Relaxed surfaces of PNO (I212121)

Miller indices refer to the conventional cell with roughly a = 4.6 Å, b = 4.6 Å, c = 7.0 Å. A slab's termination, or an adsorbate's site, needn't be the most stable one. Unless it was free, the lattice is the bulk crystal's, which may come from another functional.

A (101) slab (16 N, 16 O and 16 P atoms), relaxed in r2SCAN:
48
Lattice="4.771 0 0 0 8.3131 0 0 0 28.665" pbc="T T F"
O 1.485 7.958 6.094
P 1.217 0.41 7.292
N 1.968 1.869 7.514
N 4.433 0.736 7.626
P 3.462 1.871 7.834
O 3.97 3.226 8.499
O 1.705 7.862 8.631
N 4.729 6.584 9.967
P 3.745 3.301 10.124
P 1.179 7.548 10.067
N 2.724 2.138 10.344
O 3.083 4.71 10.358
O 0.652 0.664 10.624
N 0.33 3.219 10.885
P 3.561 6.164 10.893
P 1.336 2.026 11.048
N 2.326 7.095 11.036
O 4.092 5.84 12.373
O 1.688 1.848 12.582
N 4.502 0.69 13.709
N 2.365 4.629 13.847
P 3.529 5.678 13.86
P 0.993 1.571 13.977
O 2.874 7.095 14.205
O 0.489 3.004 14.46
P 3.378 0.214 14.688
P 1.143 4.42 14.805
N 4.751 5.47 14.818
N 2.116 1.095 14.956
O 4.073 8.25 16.083
O 1.707 4.259 16.292
N 4.711 3.004 17.629
P 3.722 8.072 17.617
P 1.176 3.934 17.772
N 2.715 6.88 17.78
O 3.037 1.121 18.04
O 0.697 5.388 18.307
N 0.338 7.961 18.321
P 1.359 6.798 18.541
P 3.564 2.551 18.598
N 2.344 3.514 18.698
O 4.09 2.237 20.034
O 1.584 6.872 20.166
P 1.076 8.228 20.831
N 2.047 1.049 21.039
N 4.353 8.23 21.151
P 3.603 1.375 21.373
O 3.871 2.14 22.571
